Relaxed structures from a DFT study of an adlayer of (CH3)3CN on Mo(111)

They can include metastable forms and reference structures, such as a clean host or a free molecule. Learned potentials proposed many of the starting structures, and made any amorphous part.

A slab (C16H36Mo84N4), relaxed in rev-vdW-DF2 with the first 42 atoms held:
140
Lattice="11.7814 0 0 -5.8907 10.203 0 0 0 30" pbc="T T F"
Mo 9.257 0.486 6
Mo 1.683 1.943 6
Mo 5.891 3.401 6
Mo -1.683 4.859 6
Mo 2.525 6.316 6
Mo 6.732 7.774 6
Mo -0.841 9.231 6
Mo 6.732 0.972 6.909
Mo -0.841 2.429 6.909
Mo 3.366 3.887 6.909
Mo 7.574 5.344 6.909
Mo 0 6.802 6.909
Mo 4.208 8.26 6.909
Mo -3.366 9.717 6.909
Mo 0 0 7.818
Mo 4.208 1.458 7.818
Mo 8.415 2.915 7.818
Mo 0.842 4.373 7.818
Mo 5.049 5.83 7.818
Mo -2.525 7.288 7.818
Mo 1.683 8.745 7.818
Mo 9.257 0.486 8.727
Mo 1.683 1.943 8.727
Mo 5.891 3.401 8.727
Mo -1.683 4.859 8.727
Mo 2.525 6.316 8.727
Mo 6.732 7.774 8.727
Mo -0.841 9.231 8.727
Mo 6.732 0.972 9.636
Mo -0.841 2.429 9.636
Mo 3.366 3.887 9.636
Mo 7.574 5.344 9.636
Mo 0 6.802 9.636
Mo 4.208 8.26 9.636
Mo -3.366 9.717 9.636
Mo 0 0 10.545
Mo 4.208 1.458 10.545
Mo 8.415 2.915 10.545
Mo 0.842 4.373 10.545
Mo 5.049 5.83 10.545
Mo -2.525 7.288 10.545
Mo 1.683 8.745 10.545
Mo 9.255 0.496 11.477
Mo 1.69 1.936 11.476
Mo 5.891 3.393 11.492
Mo -1.694 4.845 11.466
Mo 2.526 6.311 11.454
Mo 6.731 7.781 11.464
Mo -0.836 9.244 11.463
Mo -0.005 6.791 12.346
Mo 4.208 8.284 12.343
Mo -3.376 9.712 12.343
Mo 6.731 0.99 12.419
Mo -0.835 2.413 12.359
Mo 3.388 3.872 12.396
Mo 7.555 5.323 12.398
Mo 0 0.012 13.334
Mo 4.212 1.435 13.346
Mo 0.823 4.342 13.268
Mo 5.034 5.86 13.291
Mo -2.538 7.298 13.262
Mo 1.706 8.73 13.281
Mo 8.417 2.904 13.354
Mo 2.528 6.323 14.141
Mo 9.271 0.526 14.241
Mo 1.691 1.935 14.216
Mo -1.677 4.848 14.166
Mo 6.714 7.799 14.188
Mo -0.865 9.217 14.162
Mo 5.853 3.455 14.39
Mo 3.312 3.933 15.024
Mo 7.592 5.408 15.01
Mo -0.006 6.79 14.976
Mo 6.767 0.801 15.097
Mo 4.18 8.29 15.126
Mo -3.353 9.677 15.119
Mo -0.837 2.443 15.161
Mo 0.009 0.011 15.784
Mo 0.935 4.449 15.769
Mo 4.968 5.922 15.825
Mo -2.49 7.176 15.754
Mo 1.601 8.675 15.769
Mo 4.267 1.366 15.908
Mo 8.362 2.942 15.934
N 6.215 2.484 16.304
N 10.072 2.876 16.947
N -2.632 10.152 16.938
N 4.266 7.438 16.967
H -4.033 7.969 17.502
H 0.884 3.072 17.565
H 7.49 4.543 17.641
H 3.983 3.55 17.734
H 5.771 5.012 17.696
C 6.055 2.844 17.777
H 0.177 4.794 17.804
H -2.305 7.516 17.971
H 3.361 9.734 17.95
H 4.126 1.796 18.106
C 6.51 4.273 18.08
H 1.936 8.633 18.084
C 4.595 2.787 18.247
C 0.243 3.743 18.191
H 2.241 6.204 18.216
C -3.206 8.127 18.227
H 6.609 0.818 18.33
H 7.965 1.948 18.313
C -1.182 3.177 18.292
C -2.786 9.606 18.3
H -2.159 5.117 18.404
C 3.864 7.643 18.361
H 1.089 0.149 18.456
H 11.145 1.093 18.535
C 2.949 8.868 18.491
H -0.662 9.191 18.493
C 6.901 1.846 18.58
H 3.745 5.523 18.887
C 3.098 6.411 18.878
H 5.65 8.763 18.889
C 2.025 0.208 19.032
C -2.017 4.229 19.04
H 2.3 1.271 19.105
C 10.637 1.879 19.114
H 5.803 7.006 19.118
C -1.472 9.619 19.106
H 0.736 3.83 19.172
H 6.559 4.434 19.171
H -3.539 7.738 19.203
C 5.118 7.86 19.221
H 9.626 1.523 19.345
H 4.546 2.978 19.334
H 8.783 3.833 19.326
H 4.707 0.422 19.429
H 2.778 9.148 19.545
H 6.793 2.007 19.666
H 2.728 6.583 19.903
H -1.499 4.537 19.963
H -1.587 9.004 20.013
H -4.052 10.022 20.047
H -0.603 2.024 20.063
H 4.857 7.979 20.286

A slab (C16H36Mo84N4), relaxed in rev-vdW-DF2 with the first 42 atoms held:
140
Lattice="11.7814 0 0 -5.8907 10.203 0 0 0 30" pbc="T T F"
Mo 9.257 0.486 6
Mo 1.683 1.943 6
Mo 5.891 3.401 6
Mo -1.683 4.859 6
Mo 2.525 6.316 6
Mo 6.732 7.774 6
Mo -0.841 9.231 6
Mo 6.732 0.972 6.909
Mo -0.841 2.429 6.909
Mo 3.366 3.887 6.909
Mo 7.574 5.344 6.909
Mo 0 6.802 6.909
Mo 4.208 8.26 6.909
Mo -3.366 9.717 6.909
Mo 0 0 7.818
Mo 4.208 1.458 7.818
Mo 8.415 2.915 7.818
Mo 0.842 4.373 7.818
Mo 5.049 5.83 7.818
Mo -2.525 7.288 7.818
Mo 1.683 8.745 7.818
Mo 9.257 0.486 8.727
Mo 1.683 1.943 8.727
Mo 5.891 3.401 8.727
Mo -1.683 4.859 8.727
Mo 2.525 6.316 8.727
Mo 6.732 7.774 8.727
Mo -0.841 9.231 8.727
Mo 6.732 0.972 9.636
Mo -0.841 2.429 9.636
Mo 3.366 3.887 9.636
Mo 7.574 5.344 9.636
Mo 0 6.802 9.636
Mo 4.208 8.26 9.636
Mo -3.366 9.717 9.636
Mo 0 0 10.545
Mo 4.208 1.458 10.545
Mo 8.415 2.915 10.545
Mo 0.842 4.373 10.545
Mo 5.049 5.83 10.545
Mo -2.525 7.288 10.545
Mo 1.683 8.745 10.545
Mo 9.257 0.486 11.508
Mo 1.673 1.938 11.454
Mo 5.896 3.391 11.457
Mo -1.689 4.867 11.469
Mo 2.525 6.324 11.453
Mo 6.743 7.775 11.472
Mo -0.843 9.226 11.472
Mo 6.734 0.963 12.394
Mo -0.859 2.42 12.382
Mo 3.37 3.883 12.366
Mo 7.595 5.342 12.368
Mo -0.019 6.821 12.362
Mo 4.199 8.267 12.393
Mo -3.368 9.687 12.359
Mo 4.165 1.437 13.278
Mo 8.4 2.948 13.29
Mo 0.84 4.416 13.266
Mo 5.076 5.803 13.271
Mo 1.649 8.722 13.303
Mo -5.874 10.187 13.306
Mo -2.528 7.278 13.354
Mo 1.694 1.934 14.147
Mo 5.901 3.419 14.181
Mo -1.682 4.888 14.228
Mo 2.494 6.313 14.168
Mo 6.745 7.748 14.221
Mo -0.864 9.22 14.242
Mo 9.247 0.483 14.645
Mo -0.753 2.501 14.963
Mo 3.351 3.893 14.982
Mo 4.225 8.148 14.977
Mo 6.531 1.035 15.056
Mo 7.574 5.326 15.188
Mo 0.017 6.802 15.209
Mo -3.393 9.7 15.165
Mo 8.465 2.732 15.734
Mo 1.793 8.913 15.742
Mo 11.671 0.013 15.753
Mo 4.119 1.485 15.841
Mo 0.843 4.355 15.803
Mo 5.028 5.808 15.803
Mo -2.527 7.301 15.831
N 8.077 0.73 16.554
N 2.964 0.313 16.969
N 6.654 5.565 16.96
N 0.385 5.92 16.972
H 0.621 1.411 17.662
H 9.988 2.121 17.99
H 2.641 6.856 17.966
C 8.235 0.804 18.054
H 2.714 2.745 18.115
H 4.121 9.748 18.1
H -5.317 9.839 18.101
H 8.421 2.99 18.159
H 6.489 7.901 18.166
C 2.513 0.583 18.335
H 6.281 1.705 18.276
H 2.636 5.126 18.313
H -3.058 6.717 18.273
C 0.98 0.63 18.371
C 6.78 5.772 18.4
C 0.661 6.05 18.403
H 0.365 8.187 18.354
H 2.609 8.861 18.372
H 0.371 10.144 18.38
C 8.986 2.081 18.452
H 8.795 4.957 18.47
C 2.187 6.087 18.612
H 4.995 7.025 18.559
C 3.13 9.808 18.582
C 6.831 0.835 18.667
H 0.552 3.895 18.742
C 3.058 1.947 18.796
H 4.16 1.944 18.797
C 8.254 5.856 18.791
C 6.074 7.087 18.775
H 6.571 3.659 18.912
H 5.037 4.551 18.851
H -1.069 7.28 18.861
C 0.025 7.327 18.95
H -0.989 4.749 19.001
H -3.236 8.711 18.964
C 0.097 4.819 19.139
C 6.094 4.617 19.15
C -2.867 9.693 19.284
H -1.768 9.671 19.278
H 0.579 0.877 19.368
H 9.109 2.149 19.546
H 2.443 6.29 19.666
H 3.269 9.88 19.674
H 6.873 0.898 19.767
H 2.723 2.19 19.818
H 6.203 7.324 19.845
H -3.384 6.004 19.874
H 0.286 7.5 20.007
H 6.143 4.772 20.241
H 0.317 4.87 20.218
H -3.209 9.875 20.317

A slab (C20H45Mo84N5), relaxed in rev-vdW-DF2 with the first 42 atoms held:
154
Lattice="11.7814 0 0 -5.8907 10.203 0 0 0 30" pbc="T T F"
Mo 9.257 0.486 6
Mo 1.683 1.943 6
Mo 5.891 3.401 6
Mo -1.683 4.859 6
Mo 2.525 6.316 6
Mo 6.732 7.774 6
Mo -0.841 9.231 6
Mo 6.732 0.972 6.909
Mo -0.841 2.429 6.909
Mo 3.366 3.887 6.909
Mo 7.574 5.344 6.909
Mo 0 6.802 6.909
Mo 4.208 8.26 6.909
Mo -3.366 9.717 6.909
Mo 0 0 7.818
Mo 4.208 1.458 7.818
Mo 8.415 2.915 7.818
Mo 0.842 4.373 7.818
Mo 5.049 5.83 7.818
Mo -2.525 7.288 7.818
Mo 1.683 8.745 7.818
Mo 9.257 0.486 8.727
Mo 1.683 1.943 8.727
Mo 5.891 3.401 8.727
Mo -1.683 4.859 8.727
Mo 2.525 6.316 8.727
Mo 6.732 7.774 8.727
Mo -0.841 9.231 8.727
Mo 6.732 0.972 9.636
Mo -0.841 2.429 9.636
Mo 3.366 3.887 9.636
Mo 7.574 5.344 9.636
Mo 0 6.802 9.636
Mo 4.208 8.26 9.636
Mo -3.366 9.717 9.636
Mo 0 0 10.545
Mo 4.208 1.458 10.545
Mo 8.415 2.915 10.545
Mo 0.842 4.373 10.545
Mo 5.049 5.83 10.545
Mo -2.525 7.288 10.545
Mo 1.683 8.745 10.545
Mo 9.258 0.494 11.467
Mo 1.69 1.948 11.479
Mo 5.89 3.391 11.488
Mo -1.695 4.85 11.473
Mo 2.519 6.299 11.45
Mo 6.747 7.781 11.459
Mo -0.843 9.235 11.466
Mo -0.009 6.796 12.341
Mo 4.216 8.262 12.35
Mo 6.722 0.981 12.397
Mo -0.828 2.427 12.358
Mo 3.373 3.872 12.405
Mo 7.561 5.325 12.396
Mo -3.37 9.713 12.352
Mo 5.04 5.842 13.237
Mo 1.675 8.69 13.238
Mo 0.026 0.017 13.306
Mo 4.209 1.447 13.327
Mo 8.409 2.911 13.339
Mo 0.81 4.367 13.304
Mo -2.515 7.295 13.299
Mo 9.282 0.506 14.159
Mo 1.675 1.945 14.213
Mo -1.68 4.842 14.174
Mo 2.544 6.309 14.161
Mo 6.715 7.767 14.198
Mo -0.862 9.225 14.188
Mo 5.834 3.498 14.378
Mo 6.806 0.776 15.023
Mo 3.307 3.96 15.043
Mo 7.556 5.415 15.039
Mo 4.204 8.286 14.986
Mo 0.002 6.795 15.126
Mo -3.347 9.707 15.108
Mo -0.872 2.395 15.151
Mo -2.538 7.208 15.756
Mo 1.751 8.776 15.762
Mo 5.827 10.127 15.792
Mo 4.239 1.448 15.904
Mo 8.332 2.886 15.924
Mo 0.834 4.411 15.851
Mo 5.04 5.995 16.021
N 6.19 2.372 16.232
N 3.125 0.215 16.942
N 9.979 2.619 16.964
N 0.444 6.039 16.959
H -4.902 8.897 17.482
H 0.754 2.287 17.612
H 0.429 8.564 17.581
C 6.022 2.54 17.736
H 3.773 2.369 17.767
H 4.436 4.034 17.762
H 6.749 4.577 17.814
N 5.157 6.147 17.817
H 2.213 8.05 17.783
H 0.72 0.458 17.91
H -2.602 7.929 17.933
H 10.432 0.29 17.957
H 8.043 3.322 17.99
H 5.603 0.439 18.141
H 7.328 0.842 18.093
C 4.615 3.01 18.112
H 0.211 3.906 18.139
C 6.994 3.591 18.222
C 1.174 8.009 18.201
C -4.688 9.717 18.208
H 2.848 5.914 18.284
C 0.758 6.533 18.302
C -3.193 10 18.279
C 6.341 1.204 18.419
C -1.322 2.451 18.351
C 0.163 2.827 18.371
H 7.346 7.195 18.519
H 4.722 8.513 18.619
C -2.399 8.753 18.649
H -1.325 8.966 18.62
H -1.389 6.457 18.744
C 10.192 0.999 18.769
C 1.95 5.782 18.904
H 9.121 0.86 18.974
H 1.749 4.709 19
H -2.199 4.349 19.051
H 2.463 1.768 19.242
H 4.52 2.996 19.207
C 5.401 6.531 19.204
H 1.238 8.521 19.175
H -5.121 9.434 19.174
H 6.975 3.639 19.32
C -0.432 6.364 19.269
C 2.912 0.79 19.442
H 0.613 2.684 19.366
C 9.794 3.342 19.43
C 6.917 6.729 19.408
H 6.341 1.321 19.516
C 4.642 7.846 19.484
H 7.43 5.77 19.555
H -2.66 8.374 19.648
H 10.754 0.724 19.674
H 3.975 0.924 19.67
H -0.397 5.374 19.733
H 3.578 7.65 19.654
H 8.871 2.9 19.816
H 2.139 6.169 19.918
H 3.918 5.171 20.134
H -0.393 7.107 20.081
H 2.43 0.375 20.342
H -1.302 3.434 20.287
H 5.598 4.623 20.294
C 4.949 5.505 20.274
H 7.118 7.353 20.294
H 5.036 8.347 20.384
H 5.021 5.986 21.264

A slab (C20H45Mo84N5), relaxed in rev-vdW-DF2 with the first 42 atoms held:
154
Lattice="11.7814 0 0 -5.8907 10.203 0 0 0 30" pbc="T T F"
Mo 9.257 0.486 6
Mo 1.683 1.943 6
Mo 5.891 3.401 6
Mo -1.683 4.859 6
Mo 2.525 6.316 6
Mo 6.732 7.774 6
Mo -0.841 9.231 6
Mo 6.732 0.972 6.909
Mo -0.841 2.429 6.909
Mo 3.366 3.887 6.909
Mo 7.574 5.344 6.909
Mo 0 6.802 6.909
Mo 4.208 8.26 6.909
Mo -3.366 9.717 6.909
Mo 0 0 7.818
Mo 4.208 1.458 7.818
Mo 8.415 2.915 7.818
Mo 0.842 4.373 7.818
Mo 5.049 5.83 7.818
Mo -2.525 7.288 7.818
Mo 1.683 8.745 7.818
Mo 9.257 0.486 8.727
Mo 1.683 1.943 8.727
Mo 5.891 3.401 8.727
Mo -1.683 4.859 8.727
Mo 2.525 6.316 8.727
Mo 6.732 7.774 8.727
Mo -0.841 9.231 8.727
Mo 6.732 0.972 9.636
Mo -0.841 2.429 9.636
Mo 3.366 3.887 9.636
Mo 7.574 5.344 9.636
Mo 0 6.802 9.636
Mo 4.208 8.26 9.636
Mo -3.366 9.717 9.636
Mo 0 0 10.545
Mo 4.208 1.458 10.545
Mo 8.415 2.915 10.545
Mo 0.842 4.373 10.545
Mo 5.049 5.83 10.545
Mo -2.525 7.288 10.545
Mo 1.683 8.745 10.545
Mo 9.254 0.488 11.471
Mo 1.687 1.95 11.476
Mo 5.891 3.389 11.485
Mo -1.693 4.849 11.472
Mo 2.52 6.3 11.451
Mo 6.739 7.779 11.457
Mo -0.842 9.234 11.467
Mo -0.013 6.777 12.345
Mo -3.376 9.711 12.34
Mo 6.731 0.978 12.399
Mo -0.836 2.424 12.356
Mo 3.382 3.871 12.402
Mo 7.563 5.318 12.401
Mo 4.21 8.262 12.363
Mo 5.044 5.836 13.239
Mo 0.018 0.018 13.304
Mo 4.207 1.449 13.318
Mo 8.41 2.906 13.342
Mo 0.807 4.37 13.31
Mo -2.531 7.284 13.286
Mo 1.678 8.677 13.265
Mo 9.275 0.499 14.185
Mo 1.67 1.942 14.197
Mo -1.697 4.84 14.204
Mo 2.547 6.308 14.169
Mo 6.711 7.764 14.192
Mo -0.862 9.22 14.154
Mo 5.851 3.478 14.388
Mo 6.801 0.781 15.01
Mo 3.321 3.96 15.03
Mo 4.218 8.278 15.003
Mo 7.559 5.411 15.052
Mo -0.031 6.787 15.122
Mo -3.363 9.716 15.079
Mo -0.866 2.413 15.157
Mo 0.869 4.339 15.782
Mo -2.543 7.221 15.751
Mo 1.697 8.671 15.807
Mo 5.828 10.128 15.79
Mo 4.217 1.45 15.891
Mo 8.377 2.895 15.938
Mo 5.077 5.961 16.031
N 6.188 2.357 16.225
N 3.054 0.231 16.905
N 0.595 7.418 16.941
N 10.042 2.676 16.995
H -4.964 8.864 17.481
H 0.776 2.24 17.654
C 6.018 2.465 17.733
H 1.827 5.101 17.652
H 3.758 2.363 17.75
H 4.476 3.999 17.824
N 5.201 6.097 17.828
H 10.37 0.283 17.929
H 6.837 4.467 17.87
H -2.877 7.835 17.862
H 5.564 0.345 18.031
H 0.659 0.413 17.96
H 7.287 0.727 18.003
H -0.787 5.414 17.956
H 2.864 6.453 18.016
C 4.623 2.956 18.127
H 8.056 3.133 18.059
H -1.399 8.794 18.166
C -4.724 9.674 18.212
C -3.227 9.951 18.229
C 6.307 1.091 18.348
C 7.02 3.462 18.27
C 1.94 5.966 18.348
C 0.739 6.908 18.306
C -1.296 2.437 18.39
C 0.214 2.7 18.486
H 0.394 3.781 18.455
C -2.445 8.666 18.466
H 4.676 8.438 18.636
C 10.125 0.985 18.747
H 7.352 7.152 18.664
C -0.49 6.117 18.754
H 9.04 0.897 18.895
H 1.863 8.666 18.947
H -1.353 6.751 18.966
H -2.229 4.315 19.113
H 4.525 2.886 19.22
C 5.388 6.461 19.23
H -5.117 9.36 19.186
H 2.536 1.669 19.303
C 1.014 8.057 19.295
C 2.959 0.668 19.432
H 0.616 2.339 19.445
H 6.972 3.495 19.368
H 2.066 5.537 19.355
H 0.143 8.713 19.403
H 6.313 1.148 19.45
C 9.835 3.327 19.492
C 6.894 6.636 19.507
C 4.631 7.778 19.51
H -2.505 8.331 19.513
H 4.034 0.759 19.618
H 7.399 5.668 19.617
H 10.625 0.657 19.672
H -0.268 5.55 19.67
H 3.576 7.574 19.719
H 8.95 2.852 19.93
H 3.827 5.138 20.056
H 2.504 0.221 20.331
H -1.227 3.471 20.312
H 5.481 4.519 20.272
C 4.866 5.425 20.253
H 1.262 7.66 20.293
H 7.063 7.213 20.432
H 5.047 8.294 20.391
H 4.912 5.876 21.257

A slab (C20H45Mo84N5), relaxed in rev-vdW-DF2 with the first 42 atoms held:
154
Lattice="11.7814 0 0 -5.8907 10.203 0 0 0 30" pbc="T T F"
Mo 9.257 0.486 6
Mo 1.683 1.943 6
Mo 5.891 3.401 6
Mo -1.683 4.859 6
Mo 2.525 6.316 6
Mo 6.732 7.774 6
Mo -0.841 9.231 6
Mo 6.732 0.972 6.909
Mo -0.841 2.429 6.909
Mo 3.366 3.887 6.909
Mo 7.574 5.344 6.909
Mo 0 6.802 6.909
Mo 4.208 8.26 6.909
Mo -3.366 9.717 6.909
Mo 0 0 7.818
Mo 4.208 1.458 7.818
Mo 8.415 2.915 7.818
Mo 0.842 4.373 7.818
Mo 5.049 5.83 7.818
Mo -2.525 7.288 7.818
Mo 1.683 8.745 7.818
Mo 9.257 0.486 8.727
Mo 1.683 1.943 8.727
Mo 5.891 3.401 8.727
Mo -1.683 4.859 8.727
Mo 2.525 6.316 8.727
Mo 6.732 7.774 8.727
Mo -0.841 9.231 8.727
Mo 6.732 0.972 9.636
Mo -0.841 2.429 9.636
Mo 3.366 3.887 9.636
Mo 7.574 5.344 9.636
Mo 0 6.802 9.636
Mo 4.208 8.26 9.636
Mo -3.366 9.717 9.636
Mo 0 0 10.545
Mo 4.208 1.458 10.545
Mo 8.415 2.915 10.545
Mo 0.842 4.373 10.545
Mo 5.049 5.83 10.545
Mo -2.525 7.288 10.545
Mo 1.683 8.745 10.545
Mo 2.524 6.297 11.437
Mo 9.256 0.491 11.475
Mo 1.689 1.951 11.478
Mo 5.894 3.384 11.488
Mo -1.698 4.847 11.471
Mo 6.737 7.787 11.453
Mo -0.84 9.235 11.466
Mo -0.019 6.787 12.327
Mo 4.214 8.273 12.349
Mo 6.729 0.976 12.428
Mo -0.831 2.423 12.372
Mo 3.384 3.861 12.392
Mo 7.561 5.321 12.397
Mo -3.37 9.721 12.353
Mo 5.057 5.836 13.231
Mo 0.021 0.03 13.311
Mo 4.215 1.444 13.334
Mo 0.811 4.363 13.317
Mo -2.557 7.299 13.285
Mo 1.68 8.674 13.262
Mo 8.415 2.901 13.353
Mo 2.582 6.296 14.1
Mo 9.262 0.494 14.196
Mo 1.669 1.967 14.221
Mo -1.699 4.822 14.195
Mo 6.701 7.783 14.189
Mo -0.85 9.235 14.188
Mo 5.852 3.472 14.378
Mo 6.814 0.744 15.046
Mo 3.328 3.96 15.023
Mo 7.544 5.415 15.042
Mo -0.122 6.8 14.992
Mo 4.21 8.278 14.982
Mo -3.359 9.726 15.103
Mo -0.849 2.437 15.181
Mo 0.959 4.619 15.832
Mo -2.59 7.243 15.751
Mo 1.725 8.383 15.798
Mo 5.821 10.165 15.787
Mo 4.252 1.448 15.903
Mo 8.346 2.874 15.933
Mo 5.052 6.009 16.035
N 6.2 2.367 16.241
N 1.034 6.531 16.772
N 3.097 0.259 16.936
N 10 2.683 16.982
H -4.918 8.938 17.499
H 0.776 2.315 17.653
C 6.029 2.577 17.74
H 4.443 4.077 17.749
H 3.786 2.413 17.755
H 6.794 4.606 17.792
N 5.184 6.194 17.828
H 0.536 8.9 17.773
H 0.685 0.502 17.898
H 8.057 3.32 17.996
H 0.282 3.977 18.032
H -2.633 8.004 17.956
H 10.441 0.4 18.067
H 7.319 0.878 18.126
C 4.623 3.056 18.105
H -1.233 6.575 18.097
H 2.285 8.533 18.116
H 5.586 0.5 18.187
C 7.013 3.62 18.214
C 0.933 6.81 18.227
C -4.712 9.77 18.211
C -3.221 10.066 18.281
C 6.337 1.256 18.448
C -1.296 2.574 18.371
C 0.197 2.923 18.362
C 1.232 8.302 18.401
H 2.986 6.196 18.482
H 7.385 7.226 18.512
H 4.721 8.551 18.64
H -1.35 9.043 18.614
C -2.422 8.829 18.663
C -0.423 6.443 18.832
C 10.209 1.139 18.852
H 1.821 4.924 18.861
C 2.012 6.003 18.944
H -2.237 4.482 18.98
H 9.139 1.022 19.072
H -0.423 5.396 19.132
H 2.445 1.851 19.216
H 4.523 3.049 19.201
C 5.444 6.575 19.215
H -5.143 9.5 19.181
H 6.988 3.682 19.311
C 2.88 0.871 19.431
H 0.641 2.866 19.369
C -1.96 3.514 19.415
C 6.964 6.752 19.401
H 1.113 8.662 19.438
H 6.34 1.392 19.543
H 7.47 5.787 19.527
C 4.709 7.901 19.523
H 3.942 0.997 19.669
H -0.647 7.037 19.731
H -2.67 8.461 19.67
H 10.778 0.896 19.764
H 3.664 7.718 19.792
H 8.929 3.06 19.86
H 2.034 6.258 20.017
H -1.256 3.695 20.241
H 3.947 5.247 20.168
H 2.386 0.472 20.331
H 5.615 4.649 20.278
C 4.991 5.549 20.285
H 7.184 7.363 20.291
H 5.179 8.42 20.375
H 5.102 6.016 21.277

A slab (C20H45Mo84N5), relaxed in rev-vdW-DF2 with the first 42 atoms held:
154
Lattice="11.7814 0 0 -5.8907 10.203 0 0 0 30" pbc="T T F"
Mo 9.257 0.486 6
Mo 1.683 1.943 6
Mo 5.891 3.401 6
Mo -1.683 4.859 6
Mo 2.525 6.316 6
Mo 6.732 7.774 6
Mo -0.841 9.231 6
Mo 6.732 0.972 6.909
Mo -0.841 2.429 6.909
Mo 3.366 3.887 6.909
Mo 7.574 5.344 6.909
Mo 0 6.802 6.909
Mo 4.208 8.26 6.909
Mo -3.366 9.717 6.909
Mo 0 0 7.818
Mo 4.208 1.458 7.818
Mo 8.415 2.915 7.818
Mo 0.842 4.373 7.818
Mo 5.049 5.83 7.818
Mo -2.525 7.288 7.818
Mo 1.683 8.745 7.818
Mo 9.257 0.486 8.727
Mo 1.683 1.943 8.727
Mo 5.891 3.401 8.727
Mo -1.683 4.859 8.727
Mo 2.525 6.316 8.727
Mo 6.732 7.774 8.727
Mo -0.841 9.231 8.727
Mo 6.732 0.972 9.636
Mo -0.841 2.429 9.636
Mo 3.366 3.887 9.636
Mo 7.574 5.344 9.636
Mo 0 6.802 9.636
Mo 4.208 8.26 9.636
Mo -3.366 9.717 9.636
Mo 0 0 10.545
Mo 4.208 1.458 10.545
Mo 8.415 2.915 10.545
Mo 0.842 4.373 10.545
Mo 5.049 5.83 10.545
Mo -2.525 7.288 10.545
Mo 1.683 8.745 10.545
Mo 5.877 3.401 11.449
Mo 9.255 0.483 11.482
Mo 1.672 1.954 11.485
Mo -1.684 4.844 11.463
Mo 2.525 6.318 11.483
Mo 6.723 7.789 11.464
Mo -0.821 9.231 11.461
Mo 7.571 5.348 12.302
Mo 6.76 0.956 12.356
Mo -0.838 2.422 12.422
Mo 3.346 3.886 12.398
Mo 0.014 6.802 12.355
Mo 4.191 8.251 12.381
Mo -3.376 9.738 12.376
Mo -2.506 7.289 13.242
Mo 4.227 1.45 13.271
Mo 8.348 2.912 13.296
Mo 0.815 4.383 13.346
Mo 5.056 5.857 13.311
Mo 5.854 10.201 13.341
Mo 1.695 8.733 13.354
Mo 5.874 3.367 14.104
Mo -1.683 4.868 14.166
Mo 2.558 6.305 14.247
Mo 6.718 7.775 14.153
Mo -0.795 9.222 14.161
Mo 9.249 0.47 14.251
Mo 1.709 1.968 14.331
Mo 3.443 3.927 15.026
Mo 7.609 5.408 14.956
Mo -3.324 9.671 14.957
Mo -1.078 2.466 15.066
Mo -0.031 6.791 15.138
Mo 6.726 0.969 15.199
Mo 4.24 8.225 15.186
Mo -2.513 7.408 15.746
Mo 4.231 1.424 15.786
Mo 1.706 8.733 15.808
Mo 0.033 0.073 15.894
Mo 8.16 3.099 15.868
Mo 0.757 4.317 15.905
Mo 5.259 5.598 15.894
N 0.666 2.125 16.247
N 7.089 4.718 16.905
N 5.064 8.877 16.95
N 5.735 0.998 17.025
N 0.256 5.902 16.982
H -2.238 6.108 17.397
H -3.84 7.085 17.446
H 2.916 0.89 17.506
H -2.222 3.881 17.479
H 4.105 6.57 17.489
H -4.358 9.999 17.532
H 2.816 3.249 17.614
C 1.048 1.982 17.711
H 0.458 8.518 17.845
C 1.908 0.756 17.948
H 5.875 6.48 17.93
H 2.406 7.031 17.851
C -3.167 6.357 17.97
H 1.301 4.106 18.057
H 10.885 1.118 18.194
C 1.87 3.17 18.178
H 6.19 3.266 18.216
C 7.84 5.049 18.169
C 4.884 6.847 18.235
H -1.138 7.869 18.18
H 7.984 1.042 18.257
C 8.836 3.902 18.337
C 4.973 8.369 18.324
H 2.879 8.905 18.308
H -0.781 2.862 18.418
H 8.302 2.943 18.42
C 0.452 6.39 18.363
C 5.823 1.155 18.493
C -0.235 1.925 18.543
H 4.512 2.878 18.548
C -0.088 7.802 18.493
H 2.427 5.472 18.675
C 1.941 6.453 18.659
H -1.588 9.759 18.687
C 5.546 2.619 18.815
H -2.856 6.828 18.914
H -4.665 8.395 18.85
H 2.049 0.601 19.026
C 7.217 0.775 19
C 3.742 8.997 18.976
H 9.446 3.99 19.246
H 4.629 6.369 19.19
H 1.394 9.9 19.166
H 3.907 10.066 19.151
C 4.761 0.344 19.293
H 2.098 3.095 19.256
C 6.147 8.69 19.268
H 0.006 4.495 19.428
H 6.014 4.858 19.444
C 7.052 5.173 19.519
C -0.218 5.564 19.485
H -1.303 5.69 19.494
H -0.002 8.155 19.53
H -5.605 9.754 19.522
H -0.012 1.781 19.613
H 2.126 6.946 19.624
H 3.964 1.007 19.651
H 5.683 2.803 19.893
H 7.062 6.202 19.897
H 3.509 8.526 19.944
H 7.445 1.27 19.96
H 5.998 8.138 20.209
H -0.678 10.087 20.185
H 7.528 4.542 20.285
H 0.16 5.927 20.454
